Relaxed structures from a DFT study of the aqueous cleavage of the Si-C bond of Si(OH)3-CH2SiH3 (a cluster model of SiC or SiCO) by HF; no further explicit waters

They can include metastable forms and fragments. Learned potentials proposed many of the starting structures.

The reactants' complex (1 C, 1 F, 9 H, 3 O and 2 Si atoms, singlet), relaxed in B3LYP-D4 in a continuum of water:
16
pbc="F F F"
O -0.534 1.767 0.117
Si -0.509 0.188 -0.33
O -0.193 -0.012 -1.928
O -2.088 -0.212 0.015
C 0.703 -0.849 0.587
Si 2.526 -0.524 0.273
F -3.945 1.256 0.836
H 0.269 2.301 0.03
H -0.738 0.447 -2.586
H -2.387 -1.126 -0.113
H 0.504 -1.91 0.35
H 0.51 -0.72 1.666
H 2.899 -0.908 -1.111
H 3.36 -1.308 1.22
H 2.839 0.917 0.458
H -3.216 0.694 0.516

The products' complex (1 C, 1 F, 9 H, 3 O and 2 Si atoms, singlet), relaxed in B3LYP-D4 in a continuum of water:
16
pbc="F F F"
O -0.326 -0.106 1.943
Si 0.205 -1.592 1.563
O 1.827 -1.584 1.555
O -0.512 -2.231 0.254
C -1.101 0.99 -1.478
Si 0.606 1.65 -1.096
F -0.162 -2.637 2.722
H -1.591 0.622 -0.563
H 2.302 -0.94 1.007
H -0.523 -1.756 -0.591
H -1.733 1.779 -1.916
H -1.041 0.156 -2.197
H 1.502 0.569 -0.603
H 0.558 2.714 -0.06
H 1.237 2.225 -2.315
H -1.249 0.141 1.776

An intermediate (1 C, 1 F, 9 H, 3 O and 2 Si atoms, singlet), relaxed in B3LYP-D4 in a continuum of water:
16
pbc="F F F"
O 2.064 2.143 -0.609
Si 0.635 1.402 -0.501
O -0.142 2.154 0.696
O -0.064 0.745 -1.712
C -1.035 -1.385 1.069
Si 0.771 -1.413 0.688
F -2.309 0.114 -2.319
H 2.677 1.905 -1.324
H -1.623 -1.083 0.189
H -1.372 0.382 -2.046
H -1.349 -2.399 1.369
H -1.245 -0.695 1.902
H 1.23 0.05 0.412
H 1.653 -1.727 1.832
H 1.171 -2.116 -0.546
H -1.063 1.923 0.9

An intermediate (1 C, 1 F, 9 H, 3 O and 2 Si atoms, singlet), relaxed in B3LYP-D4 in a continuum of water:
16
pbc="F F F"
O 0.677 -1.813 -0.16
Si 0.371 -0.427 0.799
O 1.842 0.323 -0.103
O 0.653 -1.23 2.24
C -1.318 -0.085 0.087
Si -1.327 0.915 -1.494
F 0.461 1.102 1.593
H 1.432 -2.356 0.111
H 2.084 1.263 -0.034
H 0.662 -0.656 3.02
H -1.922 0.47 0.824
H -1.827 -1.038 -0.128
H -0.58 0.221 -2.576
H -0.697 2.247 -1.291
H -2.716 1.141 -1.976
H 2.205 -0.077 -0.913
